Relaxed point defects in Ag3NSeO3 (R3c)

Each is one defect in a periodic cell, named by the atoms that it adds and removes. Nearby atoms may have rearranged, and its site needn't be the most stable one. Unless it was free, the lattice is the bulk crystal's, which may come from another functional.

One N vacancy (Ag24N7O24Se8, charge +1), loosely relaxed in r2SCAN:
63
Lattice="0 9.7645 3.8573 8.4563 -4.8822 3.8573 8.4563 4.8822 -3.8573" pbc="T T T"
Se 8.491 4.91 -1.473
N 4.16 2.428 -1.14
N 12.712 2.383 -1.135
N 8.486 9.829 -1.144
O 7.28 3.88 -0.875
O 8.166 6.433 -0.793
O 9.917 4.375 -0.719
Ag 7.876 2.004 0.073
Ag 11.267 5.85 0.114
Ag 6.24 6.839 0.109
Se 4.165 2.379 0.587
Se 12.764 2.406 0.593
Se 8.445 9.842 0.584
N 8.429 0.082 0.874
N 4.29 7.31 0.882
N 12.654 7.289 0.891
O 5.371 1.397 1.225
O 14.018 1.407 1.183
O 2.672 1.805 1.185
O 13.014 3.942 1.228
O 6.989 9.286 1.214
O 8.683 11.426 1.185
O 11.335 1.857 1.298
O 4.414 3.896 1.282
O 9.63 8.873 1.288
Ag 4.843 -0.581 1.943
Ag 9.864 3.407 1.936
Ag 6.471 4.404 1.93
Ag 14.995 4.472 1.935
Ag 9.021 6.83 1.929
Ag 5.541 10.743 1.93
Ag 13.284 -0.531 1.98
Ag 1.373 3.426 1.965
Ag 10.717 11.774 1.99
Se 8.453 -0.004 2.613
Se 4.218 7.324 2.622
Se 12.693 7.336 2.63
N 8.445 4.877 2.742
O 7.338 -1.09 3.23
O 9.959 -0.494 3.199
O 3.044 6.263 3.211
O 12.362 8.88 3.225
O 8.144 1.505 3.303
O 11.53 6.307 3.294
O 5.69 6.836 3.292
O 14.179 6.899 3.266
O 3.839 8.827 3.256
Ag 7.661 -3.354 3.707
Ag 15.994 8.282 3.724
Ag 1.72 9.675 3.723
Ag 11.388 0.989 3.898
Ag 6.11 1.937 3.914
Ag 3.616 4.291 3.909
Ag 12.169 4.321 3.912
Ag 7.085 8.391 3.902
Ag 10.355 9.376 3.902
Se 8.45 4.88 4.472
O 9.713 3.977 5.164
O 7.043 4.245 5.185
O 8.607 6.421 5.174
Ag 9.213 1.922 5.757
Ag 5.514 5.723 5.755
Ag 10.648 6.994 5.761

One N vacancy (Ag24N7O24Se8, charge -1), loosely relaxed in r2SCAN:
63
Lattice="0 9.7645 3.8573 8.4563 -4.8822 3.8573 8.4563 4.8822 -3.8573" pbc="T T T"
Se 8.515 4.893 -1.341
N 8.47 9.914 -1.065
N 12.788 2.342 -1.038
N 4.09 2.386 -1.048
O 7.272 3.902 -0.681
O 8.197 6.439 -0.655
O 9.943 4.349 -0.543
Ag 7.819 1.956 0.118
Ag 6.228 6.895 0.142
Ag 11.354 5.818 0.165
Se 12.815 2.32 0.689
Se 4.059 2.362 0.679
Se 8.476 9.946 0.663
N 8.398 0.042 0.922
N 4.274 7.339 0.937
N 12.705 7.286 0.956
O 14.02 1.332 1.325
O 5.273 1.388 1.334
O 2.587 1.828 1.299
O 11.363 1.752 1.338
O 4.314 3.895 1.343
O 9.684 8.961 1.319
O 7.032 9.373 1.325
O 8.75 11.486 1.287
O 13.035 3.857 1.352
Ag 6.435 4.399 1.696
Ag 9.062 6.88 1.708
Ag 9.874 3.326 1.754
Ag 4.798 -0.594 2.046
Ag 15.009 4.442 2.026
Ag 5.554 10.783 2.037
Ag 13.32 -0.607 2.085
Ag 1.273 3.427 2.06
Ag 10.78 11.811 2.07
N 8.458 4.884 2.331
Se 8.473 -0.041 2.654
Se 4.174 7.321 2.67
Se 12.723 7.37 2.689
O 9.999 -0.507 3.197
O 3.015 6.228 3.216
O 12.341 8.914 3.239
O 7.395 -1.14 3.319
O 8.171 1.467 3.337
O 5.64 6.841 3.343
O 3.761 8.802 3.339
Ag 8.026 -3.367 3.439
O 11.573 6.333 3.351
O 14.211 6.994 3.362
Ag 1.53 9.393 3.443
Ag 15.829 8.644 3.461
Ag 11.383 1.008 3.935
Ag 3.65 4.273 3.931
Ag 10.317 9.354 3.906
Ag 6.165 1.917 3.999
Ag 12.187 4.363 3.989
Ag 7.025 8.375 3.973
Se 8.449 4.893 4.053
O 9.681 3.917 4.682
O 6.983 4.316 4.675
O 8.679 6.454 4.668
Ag 9.118 2.042 5.76
Ag 5.646 5.728 5.775
Ag 10.585 6.9 5.759

One Ag vacancy (Ag23N8O24Se8, charge -1), loosely relaxed in r2SCAN:
63
Lattice="0 9.7645 3.8573 8.4563 -4.8822 3.8573 8.4563 4.8822 -3.8573" pbc="T T T"
N 8.501 4.783 -3.035
Se 8.483 4.863 -1.344
N 4.237 2.437 -1.122
N 12.651 2.425 -1.122
N 8.471 9.777 -1.116
O 8.217 6.426 -0.745
O 7.269 3.917 -0.603
O 9.93 4.361 -0.596
Ag 11.319 5.879 0.036
Ag 6.201 6.845 -0.042
Ag 7.859 1.933 0.077
Se 4.228 2.435 0.607
Se 12.696 2.413 0.606
Se 8.443 9.754 0.608
N 4.247 7.294 0.763
N 12.695 7.341 0.806
N 8.424 0.005 0.857
O 13.893 1.421 1.237
O 2.764 1.905 1.239
O 4.501 3.971 1.246
O 12.954 3.953 1.24
O 6.974 9.208 1.227
O 5.418 1.435 1.258
O 11.233 1.879 1.261
O 9.635 8.75 1.255
O 8.693 11.279 1.275
Ag 6.527 4.424 1.933
Ag 15.018 4.412 1.857
Ag 9.01 6.773 1.907
Ag 4.835 -0.544 1.972
Ag 13.317 -0.536 1.963
Ag 1.387 3.425 1.972
Ag 9.821 3.399 1.961
Ag 5.6 10.736 1.951
Ag 10.678 11.789 1.994
Se 4.246 7.321 2.492
Se 12.672 7.333 2.536
Se 8.397 -0.005 2.598
N 8.462 4.88 2.749
O 3.05 6.33 3.145
O 5.713 6.798 3.137
O 3.968 8.862 3.117
O 7.157 -0.895 3.233
O 9.861 -0.559 3.239
O 8.228 1.578 3.193
O 11.489 6.306 3.154
O 14.138 6.813 3.182
O 12.365 8.857 3.182
Ag 12.105 4.327 3.832
Ag 11.288 0.961 3.871
Ag 6.217 2.054 3.904
Ag 3.636 4.367 3.878
Ag 7.086 8.296 3.917
Ag 15.552 8.291 3.902
Ag 1.969 9.259 3.899
Ag 10.373 9.313 3.942
Se 8.468 4.918 4.479
O 9.663 3.912 5.117
O 7.004 4.38 5.119
O 8.741 6.456 5.085
Ag 9.045 1.939 5.822
Ag 5.569 5.869 5.785
Ag 10.726 6.91 5.826

One interstitial O atom (Ag24N8O25Se8, charge -2), loosely relaxed in r2SCAN:
65
Lattice="0 9.7645 3.8573 8.4563 -4.8822 3.8573 8.4563 4.8822 -3.8573" pbc="T T T"
N 8.147 4.971 -3.073
Se 8.345 4.881 -1.366
N 4.076 2.38 -1.166
N 8.535 9.879 -1.081
N 12.806 2.449 -1.021
O 9.848 4.252 -0.914
O 8.289 6.417 -0.685
O 7.182 3.906 -0.648
Ag 7.836 1.889 -0.016
Ag 11.24 5.683 -0.015
Ag 6.386 6.942 0.199
Se 4.048 2.418 0.563
Se 8.537 9.855 0.646
Se 12.733 2.427 0.692
N 8.575 0.011 0.798
N 12.571 7.172 0.763
N 4.502 7.32 0.98
O 2.616 1.808 1.211
O 4.158 3.99 1.151
O 5.323 1.58 1.268
O 11.22 1.961 1.278
O 9.732 8.847 1.29
O 7.08 9.318 1.276
O 8.79 11.38 1.311
O 13.846 1.368 1.382
O 13.044 3.942 1.359
Ag 9.739 3.505 1.755
Ag 13.16 -0.597 1.946
Ag 6.142 4.624 1.901
Ag 9.011 6.875 1.898
Ag 4.827 -0.472 2.032
Ag 1.325 3.443 1.952
Ag 15.055 4.426 2.02
Ag 5.544 10.715 1.984
Ag 10.863 11.801 1.962
Ag 1.022 6.839 2.119
O 2.796 8.41 2.429
Se 8.514 0.107 2.519
N 8.253 4.949 2.453
Se 12.644 7.189 2.486
Se 4.325 7.513 2.767
O 8.09 1.649 3.016
O 14.143 6.678 3.073
O 12.443 8.733 3.137
O 7.302 -0.891 3.159
O 11.475 6.198 3.173
O 5.83 6.628 3.204
O 9.943 -0.316 3.296
O 3.355 6.316 3.6
O 4.926 8.919 3.55
Ag 1.493 9.243 3.746
Ag 6.073 1.958 3.772
Ag 15.414 8.278 3.811
Ag 7.762 -2.854 3.862
Ag 3.848 4.293 3.904
Ag 7.245 8.213 3.878
Ag 10.494 9.256 3.911
Ag 11.453 1.176 3.958
Ag 12.133 4.27 4.029
Se 8.332 4.781 4.177
O 9.525 3.689 4.506
O 6.91 4.241 4.916
O 8.67 6.225 5.006
Ag 5.665 5.956 5.665
Ag 10.648 6.656 5.736

One interstitial O atom (Ag24N8O25Se8, charge -1, atomic moments summing to 0.9 μB), loosely relaxed in r2SCAN:
65
Lattice="0 9.7645 3.8573 8.4563 -4.8822 3.8573 8.4563 4.8822 -3.8573" pbc="T T T"
N 8.206 4.787 -3.032
Se 8.375 4.8 -1.316
N 4.126 2.423 -1.195
N 8.536 9.778 -1.074
N 12.761 2.523 -1.017
O 9.895 4.287 -0.788
O 8.191 6.356 -0.697
O 7.239 3.812 -0.568
Ag 11.267 5.839 -0.084
Ag 7.879 1.796 0.037
Ag 6.23 6.9 0.111
Se 4.071 2.44 0.533
Se 12.725 2.454 0.701
N 12.579 7.36 0.688
Se 8.531 9.788 0.658
N 8.54 -0.1 0.842
N 4.339 7.446 0.846
O 5.341 1.596 1.246
O 2.638 1.801 1.15
O 4.184 4.002 1.154
O 13.894 1.407 1.319
O 11.25 1.896 1.303
O 9.7 8.759 1.291
O 7.056 9.29 1.275
O 8.814 11.32 1.291
O 12.989 3.957 1.41
Ag 9.027 6.731 1.827
Ag 13.221 -0.557 1.93
Ag 9.782 3.378 1.89
Ag 6.244 4.482 1.859
Ag 1.342 3.368 1.97
Ag 15.028 4.419 2.024
Ag 5.585 10.749 1.985
Ag 10.833 11.826 1.97
Ag 4.794 -0.4 2.068
Se 12.609 7.297 2.416
O 3.195 8.972 2.474
Se 8.508 -0.01 2.565
N 8.321 4.812 2.559
Se 4.407 7.668 2.648
O 5.903 6.642 2.734
O 11.374 6.342 3.046
O 14.056 6.672 3.029
O 8.093 1.53 3.109
O 12.454 8.826 3.111
O 7.323 -1.034 3.198
O 9.956 -0.408 3.326
O 3.383 6.603 3.519
O 5.259 8.81 3.652
Ag 1.564 9.191 3.714
Ag 6.063 1.943 3.762
Ag 3.82 4.513 3.833
Ag 7.821 -3.016 3.887
Ag 11.919 4.378 3.948
Ag 7.29 7.965 3.899
Ag 15.392 8.126 3.926
Ag 10.492 9.302 3.925
Ag 11.359 1.133 4.044
Se 8.305 4.795 4.278
O 9.466 3.741 4.859
O 6.835 4.347 4.971
O 8.665 6.305 4.979
Ag 10.658 6.784 5.71
Ag 9.026 1.901 5.824
Ag 5.586 5.941 5.792

One interstitial N atom (Ag24N9O24Se8, charge +1), loosely relaxed in r2SCAN:
65
Lattice="0 9.7645 3.8573 8.4563 -4.8822 3.8573 8.4563 4.8822 -3.8573" pbc="T T T"
N 12.654 2.385 -1.122
Se 8.53 5.005 -1.084
N 8.367 9.874 -1.082
N 4.21 2.51 -0.964
O 7.259 4.086 -0.393
O 8.291 6.556 -0.392
O 9.931 4.407 -0.293
Ag 7.739 2.05 0.11
Ag 6.219 6.938 0.065
Ag 11.402 5.9 0.199
Ag 2.5 -0.361 0.552
Se 12.696 2.348 0.617
N 4.219 7.25 0.74
Se 8.45 9.887 0.654
N 8.321 0.116 0.826
Se 4.124 2.469 0.753
N 12.709 7.407 0.993
O 13.978 1.395 1.171
O 8.691 11.468 1.21
O 11.281 1.76 1.294
O 2.604 1.885 1.29
O 12.934 3.888 1.257
O 9.709 8.965 1.273
O 5.289 1.467 1.449
O 7.04 9.321 1.359
O 4.311 3.966 1.482
Ag 1.208 3.43 2.009
Ag 9.802 3.377 1.958
Ag 14.898 4.405 2.034
Ag 6.442 4.493 2.01
Ag 9.038 6.933 2.002
Ag 10.681 11.789 2.017
Ag 4.818 -0.537 2.106
Ag 13.424 -0.542 2.056
Ag 5.59 10.802 2.109
Se 8.37 0.141 2.549
Se 4.285 7.312 2.467
N 8.456 4.959 2.741
Se 12.528 7.316 2.714
Ag 15.743 7.436 2.867
O 4.165 8.891 3.015
O 5.728 6.721 3.124
O 7.072 -0.699 3.238
O 9.756 -0.56 3.202
O 8.225 1.686 3.207
O 11.242 6.34 3.194
O 3.048 6.431 3.209
O 12.315 8.833 3.404
O 13.831 6.603 3.504
Ag 7.533 -2.789 3.565
Ag 11.449 0.805 3.726
N 0.415 9.065 3.668
Ag 11.979 4.305 3.828
N 16.453 9.776 3.791
Ag 7.089 8.286 3.889
Ag 10.26 9.348 3.919
Ag 6.175 2.086 3.991
Ag 3.573 4.396 3.983
Se 8.505 4.919 4.447
O 9.714 3.922 5.058
O 7.034 4.354 5.115
O 8.729 6.431 5.202
Ag 9.526 1.685 5.534
Ag 5.479 5.821 5.642
Ag 10.776 6.945 5.82

One interstitial N atom (Ag24N9O24Se8, charge -1), loosely relaxed in r2SCAN:
65
Lattice="0 9.7645 3.8573 8.4563 -4.8822 3.8573 8.4563 4.8822 -3.8573" pbc="T T T"
N 8.4 4.836 -3.32
Se 8.311 4.935 -1.54
N 4.177 2.307 -1.155
N 12.697 2.386 -1.088
N 8.531 9.747 -1.083
O 7.14 3.778 -1.047
O 9.785 4.258 -0.939
Ag 7.874 1.981 -0.071
Ag 11.207 5.702 -0.058
N 7.939 6.224 0.031
Ag 5.984 6.956 0.031
O 8.912 7.023 0.264
Se 4.243 2.391 0.569
Se 12.668 2.407 0.636
N 12.622 7.177 0.748
Se 8.555 9.86 0.654
N 8.485 0.091 0.786
N 4.06 7.298 0.895
O 4.587 3.938 1.148
O 8.599 11.471 1.131
O 5.422 1.381 1.227
O 11.156 1.937 1.244
O 13.797 1.364 1.326
O 2.783 1.93 1.277
O 12.976 3.927 1.295
O 7.141 9.217 1.316
O 9.873 9.19 1.445
Ag 6.657 4.434 1.719
Ag 9.765 3.545 1.779
Ag 13.22 -0.66 1.883
Ag 5.616 10.671 1.914
Ag 4.797 -0.568 1.995
Ag 1.434 3.46 1.966
Ag 15.032 4.3 2.023
Ag 10.665 11.925 1.953
Se 8.447 0.036 2.511
Se 12.702 7.212 2.468
Ag 9.331 7.191 2.559
Se 4.217 7.302 2.615
N 8.491 5.007 2.685
O 7.233 -0.966 3.124
O 9.892 -0.577 3.136
O 14.145 6.607 3.094
O 12.506 8.758 3.12
O 8.212 1.548 3.208
O 11.493 6.268 3.18
O 5.732 6.823 3.171
O 3.09 6.289 3.344
O 3.978 8.843 3.257
Ag 15.539 8.195 3.697
Ag 7.838 -2.971 3.759
Ag 6.14 1.977 3.797
Ag 1.918 9.306 3.772
Ag 3.667 4.256 3.868
Ag 12.023 4.321 3.94
Ag 7.071 8.416 3.861
Ag 11.284 0.866 3.96
Ag 10.547 9.422 3.974
Se 8.404 4.821 4.385
O 9.616 3.842 5.04
O 6.925 4.267 4.981
O 8.644 6.35 5.086
Ag 9.093 1.878 5.792
Ag 5.568 5.779 5.823
Ag 10.648 6.822 5.831

One interstitial Ag atom (Ag25N8O24Se8, charge +1), relaxed in r2SCAN:
65
Lattice="0 9.7645 3.8573 8.4563 -4.8822 3.8573 8.4563 4.8822 -3.8573" pbc="T T T"
N 8.32 4.762 -3.028
Se 8.356 4.808 -1.303
N 4.144 2.396 -1.206
N 12.66 2.588 -0.998
N 8.696 9.687 -0.975
O 9.837 4.306 -0.66
O 8.078 6.344 -0.667
O 7.18 3.812 -0.617
Ag 11.245 5.827 -0.015
Ag 7.914 1.897 0.095
Ag 6.06 6.563 0.103
Se 4.136 2.392 0.525
Se 12.733 2.551 0.727
N 12.635 7.283 0.725
Se 8.612 9.721 0.74
N 8.62 0.02 0.833
N 4.223 7.453 0.858
O 2.711 1.748 1.15
O 5.405 1.477 1.16
O 4.296 3.934 1.189
O 13.856 1.424 1.297
O 13.234 4.048 1.31
O 8.832 11.276 1.337
O 7.119 9.245 1.397
O 11.27 2.138 1.452
Ag 15.574 4.234 1.533
O 9.73 8.691 1.45
Ag 13.174 -0.553 1.896
Ag 4.843 -0.437 2.024
Ag 9.691 3.527 1.95
Ag 6.263 4.343 2.013
Ag 8.947 6.698 1.976
Ag 1.45 3.237 2.094
Ag 5.735 10.808 2.104
Ag 10.769 11.811 2.082
Se 12.616 7.285 2.456
Se 8.555 0.001 2.553
Se 4.225 7.403 2.599
N 8.194 4.829 2.778
O 7.336 -1.059 3.089
O 11.332 6.414 3.095
O 14.056 6.645 3.095
O 12.524 8.837 3.107
O 8.19 1.504 3.227
O 3.054 6.35 3.187
O 3.868 8.929 3.212
O 9.977 -0.524 3.276
O 5.694 6.918 3.25
Ag 13.853 4.347 3.608
Ag 7.873 -3.09 3.807
Ag 6.141 1.917 3.842
Ag 3.657 4.363 3.846
Ag 11.36 1.04 3.929
Ag 15.444 8.125 3.936
Ag 7.145 8.39 3.929
Ag 1.839 9.252 3.931
Ag 10.57 9.365 3.922
Ag 11.296 4.432 4.22
Se 8.174 4.875 4.504
O 8.541 6.41 5.104
O 9.332 3.854 5.22
O 6.727 4.372 5.173
Ag 10.594 6.883 5.774
Ag 8.999 1.867 5.932
Ag 5.419 5.945 5.877

One interstitial Se atom (Ag24N8O24Se9, charge +4), loosely relaxed in r2SCAN:
65
Lattice="0 9.7645 3.8573 8.4563 -4.8822 3.8573 8.4563 4.8822 -3.8573" pbc="T T T"
N 8.511 4.969 -3.148
Se 8.461 4.966 -1.392
N 8.447 9.962 -1.188
N 4.123 1.989 -1.106
N 12.819 2.243 -0.963
O 7.207 4.008 -0.778
O 9.908 4.319 -0.806
O 8.304 6.502 -0.74
Ag 7.89 2.096 -0.005
Ag 6.311 6.943 0.037
Ag 11.34 5.736 0.114
Se 8.571 9.855 0.539
N 8.263 0.142 0.739
Se 4.156 2.296 0.741
Se 12.696 2.237 0.78
N 4.345 7.238 0.835
O 4.588 3.889 0.875
N 12.63 7.312 0.867
O 9.778 8.809 1.1
O 7.149 9.279 1.235
O 8.89 11.363 1.237
O 11.159 1.792 1.305
O 2.646 1.98 1.345
O 5.297 1.294 1.407
O 12.951 3.787 1.43
O 13.822 1.215 1.477
Ag 13.264 -0.91 1.841
Ag 6.562 4.407 1.78
Ag 9.101 6.855 1.844
Ag 9.821 3.432 1.889
Ag 1.247 3.557 1.865
Ag 14.988 4.436 1.938
Ag 10.268 -2.193 2.01
Ag 5.953 10.911 1.953
Ag 10.908 11.614 2.022
Ag 4.763 -0.685 2.154
Se 3.029 10.343 2.178
Se 8.277 0.164 2.476
N 8.486 4.947 2.617
Se 4.365 7.148 2.568
Se 12.632 7.272 2.606
O 7.148 -0.898 3.139
O 9.781 -0.351 3.116
O 8.067 1.682 3.143
O 11.511 6.118 3.098
O 3.088 6.228 3.152
O 5.801 6.556 3.188
O 14.127 6.837 3.265
O 12.22 8.737 3.339
O 4.213 8.662 3.375
Ag 10.136 9.356 3.685
Ag 12.293 4.206 3.788
Ag 7.087 8.255 3.826
Ag 15.578 8.406 3.783
Ag 7.739 -2.899 3.866
Ag 11.271 1.074 3.876
Ag 6.114 2.087 3.959
Ag 3.657 4.341 4
Ag 2.056 9.021 4.235
Se 8.42 4.943 4.344
O 9.682 4.023 5.009
O 7.001 4.261 4.96
O 8.499 6.487 5.031
Ag 9.121 2.076 5.784
Ag 5.65 5.667 5.911

One interstitial Se atom (Ag24N8O24Se9, charge +2), loosely relaxed in r2SCAN:
65
Lattice="0 9.7645 3.8573 8.4563 -4.8822 3.8573 8.4563 4.8822 -3.8573" pbc="T T T"
N 8.451 4.915 -2.999
Se 8.425 4.843 -1.265
N 12.637 2.414 -1.154
N 8.344 9.813 -1.08
Ag 4.948 4.937 -0.977
O 7.18 3.884 -0.63
O 9.81 4.136 -0.627
O 8.253 6.374 -0.584
Ag 8.05 1.972 0.12
Ag 11.317 5.589 0.065
Ag 6.291 7.062 0.138
Se 3.857 2.314 0.633
Se 12.674 2.383 0.575
N 12.604 7.271 0.582
Se 8.398 9.749 0.648
N 4.222 7.376 0.741
N 8.418 -0.061 0.805
O 5.238 1.354 1.079
O 4.435 3.881 1.063
O 13.895 1.395 1.16
O 11.215 1.858 1.243
O 12.928 3.929 1.229
O 9.601 8.737 1.251
O 6.934 9.167 1.255
O 8.637 11.271 1.328
Se 5.621 11.972 1.352
N 12.788 -1.74 1.812
O 2.701 1.92 1.798
Ag 14.904 4.429 1.945
Ag 9.012 6.729 1.928
Ag 10.689 11.769 1.903
Ag 4.771 -0.558 1.981
Ag 9.852 3.425 1.977
Ag 6.406 4.31 2.021
Ag 1.212 3.424 2.071
Se 12.586 7.434 2.285
Se 8.461 -0.037 2.54
Se 4.182 7.313 2.471
N 8.408 4.829 2.765
O 12.323 8.983 2.849
O 14.129 6.952 2.898
O 2.948 6.341 3.074
O 11.488 6.415 3.079
O 5.627 6.711 3.098
Ag 5.98 10.062 3.07
O 7.255 -1.027 3.174
O 9.941 -0.553 3.171
O 8.196 1.501 3.181
O 3.914 8.841 3.162
Ag 3.617 4.313 3.606
Ag 15.635 8.504 3.59
Ag 6.13 1.924 3.749
Ag 12.111 4.387 3.73
Ag 10.342 9.479 3.7
Ag 11.082 1.214 3.868
Ag 1.918 9.245 3.941
Ag 7.857 -2.926 3.995
Ag 7.215 7.881 4.148
Se 8.506 4.849 4.49
O 9.699 3.86 5.143
O 8.817 6.386 5.137
O 7.036 4.369 5.174
Ag 10.837 7.229 5.408
Ag 5.579 5.89 5.755
Ag 9.024 1.914 5.858

One interstitial Se atom (Ag24N8O24Se9, charge +3, atomic moments summing to 0.9 μB), loosely relaxed in r2SCAN:
65
Lattice="0 9.7645 3.8573 8.4563 -4.8822 3.8573 8.4563 4.8822 -3.8573" pbc="T T T"
N 8.447 4.962 -3.152
Se 8.424 4.971 -1.407
N 8.464 9.954 -1.191
N 4.182 1.99 -1.088
N 12.801 2.227 -0.967
O 7.166 4.034 -0.762
O 9.862 4.308 -0.816
O 8.294 6.512 -0.76
Ag 7.87 2.142 0.027
Ag 6.309 6.954 0.032
Ag 11.309 5.706 0.101
Se 8.59 9.846 0.529
N 8.295 0.189 0.739
Se 12.694 2.245 0.768
Se 4.155 2.299 0.756
O 4.551 3.899 0.924
N 4.346 7.208 0.851
N 12.614 7.264 0.867
O 9.798 8.807 1.096
O 7.172 9.258 1.227
O 8.884 11.354 1.238
O 11.157 1.817 1.311
O 2.631 1.954 1.311
O 5.287 1.306 1.447
O 12.972 3.798 1.396
O 13.801 1.213 1.484
Ag 13.241 -0.913 1.831
Ag 1.275 3.566 1.847
Ag 6.536 4.437 1.806
Ag 9.826 3.452 1.892
Ag 14.994 4.444 1.94
Ag 9.115 6.857 1.851
Ag 10.264 -2.195 1.997
Ag 6.002 10.899 1.968
Ag 10.883 11.642 2.034
Ag 4.754 -0.699 2.136
Se 3.08 10.368 2.182
Se 8.29 0.181 2.471
N 8.478 4.951 2.627
Se 4.376 7.153 2.575
Se 12.61 7.246 2.601
O 7.153 -0.883 3.114
O 9.787 -0.352 3.114
O 11.468 6.134 3.131
O 8.082 1.689 3.157
O 3.118 6.232 3.192
O 5.82 6.599 3.214
O 14.099 6.794 3.269
O 12.238 8.733 3.319
O 4.192 8.685 3.352
Ag 10.172 9.382 3.693
Ag 7.742 -2.884 3.844
Ag 12.292 4.173 3.755
Ag 7.144 8.286 3.804
Ag 15.546 8.364 3.781
Ag 11.269 1.056 3.897
Ag 6.115 2.067 3.976
Ag 3.687 4.304 3.967
Ag 1.998 9 4.192
Se 8.435 4.934 4.349
O 9.71 4.024 5.006
O 7.034 4.24 4.987
O 8.508 6.479 5.032
Ag 9.128 2.076 5.779
Ag 5.653 5.659 5.904

One interstitial Se atom (Ag24N8O24Se9, charge +1, atomic moments summing to 0.8 μB), loosely relaxed in r2SCAN:
65
Lattice="0 9.7645 3.8573 8.4563 -4.8822 3.8573 8.4563 4.8822 -3.8573" pbc="T T T"
N 8.484 4.936 -2.985
Se 8.425 4.847 -1.267
N 12.659 2.405 -1.144
N 8.342 9.817 -1.071
Ag 4.931 4.882 -1.01
O 7.184 3.884 -0.631
O 9.802 4.131 -0.615
O 8.241 6.367 -0.565
Ag 8.058 1.979 0.106
Ag 11.3 5.601 0.054
Ag 6.264 7.035 0.133
N 12.59 7.292 0.539
Se 3.893 2.328 0.644
Se 12.705 2.391 0.586
Se 8.422 9.732 0.656
N 8.445 -0.049 0.801
N 4.205 7.402 0.767
O 4.419 3.898 1.14
O 5.257 1.39 1.193
O 13.949 1.446 1.178
O 12.922 3.946 1.221
O 9.67 8.75 1.218
O 11.256 1.84 1.254
O 7.003 9.107 1.3
O 8.657 11.255 1.337
Se 5.527 11.915 1.333
N 12.659 -1.78 1.751
O 2.681 1.917 1.752
Ag 9.065 6.746 1.927
Ag 10.709 11.755 1.913
Ag 4.801 -0.556 2.017
Ag 1.202 3.439 2.029
Ag 9.879 3.414 1.974
Ag 6.421 4.345 1.987
Ag 14.892 4.446 1.964
Se 12.607 7.406 2.245
Se 8.465 -0.012 2.534
Se 4.177 7.342 2.494
N 8.426 4.837 2.734
O 14.135 6.895 2.816
O 12.35 8.953 2.831
O 11.481 6.392 3.005
O 2.942 6.386 3.114
O 5.621 6.739 3.114
Ag 5.978 10.094 3.104
O 7.257 -1 3.167
O 9.927 -0.517 3.208
O 8.194 1.534 3.151
O 3.917 8.872 3.181
Ag 3.563 4.343 3.626
Ag 15.666 8.482 3.603
Ag 6.125 1.955 3.721
Ag 10.388 9.439 3.73
Ag 12.103 4.426 3.775
Ag 11.115 1.196 3.897
Ag 7.845 -2.922 3.985
Ag 1.938 9.29 3.953
Ag 7.224 7.912 4.128
Se 8.472 4.825 4.456
O 9.672 3.851 5.12
O 6.999 4.31 5.099
O 8.735 6.35 5.155
Ag 10.732 7.145 5.442
Ag 5.573 5.841 5.762
Ag 9.017 1.913 5.865

O in place of one N atom (Ag24N7O25Se8, charge +1), loosely relaxed in r2SCAN:
64
Lattice="0 9.7645 3.8573 8.4563 -4.8822 3.8573 8.4563 4.8822 -3.8573" pbc="T T T"
O 8.46 4.893 -3.014
Se 8.459 4.885 -1.312
N 4.258 2.473 -1.144
N 12.637 2.45 -1.139
N 8.47 9.717 -1.137
O 7.265 3.842 -0.821
O 9.952 4.368 -0.805
O 8.154 6.432 -0.799
Ag 7.858 1.864 -0.047
Ag 11.377 5.874 -0.049
Ag 6.141 6.907 -0.043
Se 4.272 2.461 0.586
Se 12.641 2.471 0.591
Se 8.454 9.707 0.593
N 8.486 -0.009 0.794
N 4.207 7.316 0.793
N 12.687 7.357 0.788
O 5.446 1.441 1.223
O 13.864 1.458 1.204
O 2.784 1.911 1.199
O 12.941 3.998 1.222
O 6.983 9.201 1.227
O 8.717 11.272 1.207
O 11.196 1.936 1.266
O 4.534 3.982 1.256
O 9.641 8.722 1.264
Ag 4.805 -0.534 1.915
Ag 13.226 -0.493 1.923
Ag 1.42 3.442 1.924
Ag 14.971 4.427 1.922
Ag 5.595 10.753 1.911
Ag 10.725 11.7 1.926
Ag 9.813 3.408 2.108
Ag 6.494 4.451 2.108
Ag 9.063 6.787 2.108
Se 8.431 0.055 2.521
Se 4.29 7.329 2.521
Se 12.66 7.278 2.516
N 8.451 4.876 2.929
O 8.22 1.62 3.122
O 11.409 6.307 3.111
O 5.753 6.727 3.119
O 7.146 -0.831 3.15
O 9.846 -0.538 3.227
O 3.067 6.398 3.221
O 14.069 6.611 3.15
O 12.462 8.799 3.222
O 4.161 8.882 3.155
Ag 2.147 9.538 3.835
Ag 7.569 -2.895 3.859
Ag 11.299 0.944 3.914
Ag 6.197 2.042 3.874
Ag 3.624 4.401 3.914
Ag 12.044 4.35 3.882
Ag 15.651 8.005 3.859
Ag 7.133 8.258 3.886
Ag 10.453 9.314 3.911
Se 8.453 4.879 4.66
O 9.665 3.904 5.325
O 7.002 4.323 5.321
O 8.696 6.419 5.313
Ag 9.108 1.855 5.812
Ag 5.518 5.838 5.811
Ag 10.748 6.959 5.807
